Relaxed surfaces of ZrRhCu2 (Pmmn)

Miller indices refer to the conventional cell with roughly a = 5.3 Å, b = 4.4 Å, c = 4.9 Å. A slab's termination, or an adsorbate's site, needn't be the most stable one. Unless it was free, the lattice is the bulk crystal's, which may come from another functional.

A (010) slab (12 Cu, 6 Rh and 6 Zr atoms), relaxed in r2SCAN+rVV10:
24
Lattice="4.9204 0 0 0 5.1517 0 0 0 26.3182" pbc="T T F"
Zr 1.813 3.864 7.535
Cu 4.238 0.062 7.567
Rh 1.724 1.288 7.561
Cu 4.238 2.514 7.567
Rh 3.291 3.864 9.749
Zr 3.111 1.288 9.778
Cu 0.691 2.59 9.757
Cu 0.691 5.137 9.757
Cu 4.212 0.013 12.022
Cu 4.212 2.563 12.022
Zr 1.766 3.864 12.011
Rh 1.567 1.288 12.058
Zr 3.155 1.288 14.307
Cu 0.709 2.589 14.296
Rh 3.354 3.864 14.261
Cu 0.709 5.139 14.296
Zr 1.81 3.864 16.54
Cu 4.229 0.014 16.561
Rh 1.63 1.288 16.569
Cu 4.229 2.561 16.561
Zr 3.107 1.288 18.783
Cu 0.682 2.637 18.751
Rh 3.197 3.864 18.757
Cu 0.682 5.09 18.751

A (201) slab (20 Cu, 10 Rh and 10 Zr atoms), relaxed in r2SCAN+rVV10:
40
Lattice="4.5273 0 0 0 11.1078 0 0 0 24.9497" pbc="T T F"
Rh 3.395 0.918 7.507
Cu 3.395 3.676 7.688
Zr 3.395 6.561 7.675
Cu 3.395 9.363 7.693
Zr 1.132 2.129 8.242
Cu 1.132 4.933 8.194
Rh 1.132 7.971 8.238
Cu 1.132 10.495 8.183
Rh 3.395 5.19 9.75
Zr 3.395 10.945 9.838
Cu 3.395 2.562 9.899
Cu 3.395 8.105 9.903
Zr 1.132 6.568 10.439
Cu 1.132 3.785 10.517
Cu 1.132 9.35 10.503
Rh 1.132 1.196 10.623
Cu 3.395 6.915 12.147
Rh 3.395 9.529 12.076
Cu 3.395 1.334 12.162
Zr 3.395 4.162 12.165
Cu 1.132 2.606 12.787
Cu 1.132 8.132 12.802
Zr 1.132 10.885 12.784
Rh 1.132 5.518 12.874
Rh 3.395 2.743 14.327
Cu 3.395 0.154 14.433
Cu 3.395 5.697 14.446
Zr 3.395 8.479 14.511
Cu 1.132 6.943 15.047
Cu 1.132 1.378 15.051
Zr 1.132 4.102 15.111
Rh 1.132 9.857 15.2
Zr 3.395 1.81 16.708
Rh 3.395 7.076 16.712
Cu 3.395 4.552 16.767
Cu 3.395 10.114 16.756
Cu 1.132 0.264 17.261
Cu 1.132 5.685 17.257
Zr 1.132 8.486 17.274
Rh 1.132 3.022 17.443

A (100) slab (24 Cu, 12 Rh and 12 Zr atoms), relaxed in r2SCAN+rVV10:
48
Lattice="4.5273 0 0 0 9.8409 0 0 0 30.4773" pbc="T T F"
Cu 3.395 4.4 7.718
Cu 1.132 5.718 7.719
Rh 1.132 3.385 8.692
Rh 1.132 8.231 8.713
Zr 3.395 1.872 8.841
Zr 3.395 6.847 8.908
Cu 1.132 0.709 9.974
Cu 3.395 9.241 10.088
Cu 3.395 4.26 10.175
Cu 1.132 5.608 10.158
Zr 1.132 3.134 11.315
Zr 1.132 8.093 11.274
Rh 3.395 1.609 11.352
Rh 3.395 6.528 11.409
Cu 3.395 9.147 12.645
Cu 1.132 0.704 12.655
Cu 3.395 4.22 12.673
Cu 1.132 5.635 12.689
Rh 1.132 3.342 13.949
Rh 1.132 8.27 13.93
Zr 3.395 1.783 13.957
Zr 3.395 6.709 13.984
Cu 1.132 0.701 15.221
Cu 1.132 5.611 15.235
Cu 3.395 9.15 15.242
Cu 3.395 4.219 15.256
Rh 3.395 1.579 16.529
Zr 1.132 3.138 16.521
Rh 3.395 6.491 16.547
Zr 1.132 8.052 16.493
Cu 1.132 0.7 17.804
Cu 3.395 4.216 17.822
Cu 1.132 5.615 17.832
Cu 3.395 9.126 17.788
Rh 1.132 3.312 19.125
Rh 1.132 8.233 19.068
Zr 3.395 1.786 19.162
Zr 3.395 6.669 19.203
Cu 1.132 0.661 20.302
Cu 3.395 9.153 20.319
Cu 1.132 5.52 20.39
Cu 3.395 4.211 20.503
Zr 1.132 3.048 21.636
Zr 1.132 7.915 21.569
Rh 3.395 1.536 21.785
Rh 3.395 6.531 21.764
Cu 1.132 0.521 22.759
Cu 3.395 9.044 22.758

A (101) slab (12 Cu, 6 Rh and 6 Zr atoms), relaxed in r2SCAN+rVV10:
24
Lattice="4.5273 0 0 0 7.124 0 0 0 24.8808" pbc="T T F"
Zr 3.395 5.512 7.64
Cu 1.132 3.854 7.72
Cu 3.395 1.026 8.501
Rh 1.132 6.682 8.563
Rh 3.395 3.528 9.058
Cu 1.132 1.971 9.336
Zr 1.132 4.653 10.207
Cu 3.395 6.279 10.191
Cu 1.132 0.155 11.137
Zr 3.395 1.826 11.085
Cu 3.395 4.456 11.947
Rh 1.132 2.918 12.178
Rh 3.395 6.951 12.702
Cu 1.132 5.413 12.934
Cu 3.395 2.59 13.743
Zr 1.132 0.918 13.795
Cu 1.132 3.59 14.69
Zr 3.395 5.215 14.674
Cu 3.395 0.773 15.545
Rh 1.132 6.341 15.823
Rh 3.395 3.187 16.318
Cu 1.132 1.718 16.379
Zr 1.132 4.356 17.241
Cu 3.395 6.014 17.161

A (211) slab (24 Cu, 12 Rh and 12 Zr atoms), relaxed in r2SCAN+rVV10:
48
Lattice="6.6863 0 0 -0.5555 8.4225 0 0 0 25.6438" pbc="T T F"
Cu 5.88 7.396 7.543
Zr 4.487 0.982 7.585
Rh 1.058 5.116 7.637
Cu 2.704 3.117 7.652
Rh 1.956 0.425 7.85
Cu 0.296 2.534 8.007
Zr 5.217 4.744 7.955
Cu 3.245 6.796 7.966
Rh 4.745 2.561 9.501
Cu 2.825 4.726 9.546
Cu 6.394 0.532 9.554
Zr 0.968 6.815 9.556
Rh 4.967 6.354 9.875
Zr 2.078 1.989 9.972
Cu 0.252 4.172 10.01
Cu 3.318 8.37 10.014
Cu 6.412 2.115 11.534
Zr 4.618 4.262 11.585
Cu 2.811 6.347 11.606
Rh 1.125 8.337 11.659
Rh 1.948 3.743 11.94
Cu 3.884 1.572 12.012
Cu 0.253 5.755 12.041
Zr 5.141 7.854 12.066
Zr 1.545 1.6 13.577
Cu 6.434 3.698 13.603
Cu 2.803 7.881 13.632
Rh 4.739 5.71 13.704
Rh 5.561 1.116 13.985
Cu 3.875 3.106 14.038
Zr 2.068 5.192 14.059
Cu 0.274 7.338 14.11
Cu 3.369 1.083 15.629
Cu -0.252 5.281 15.633
Zr 4.608 7.464 15.672
Rh 1.72 3.1 15.769
Cu 0.848 0.499 16.089
Zr 5.718 2.639 16.088
Cu 3.861 4.727 16.098
Rh 1.942 6.893 16.143
Cu -0.296 6.92 17.637
Cu 3.441 2.658 17.678
Zr 1.469 4.709 17.689
Rh 5.286 0.606 17.794
Rh 5.628 4.338 18.007
Cu 3.982 6.336 17.992
Zr 2.754 0.049 18.058
Cu 0.806 2.057 18.101
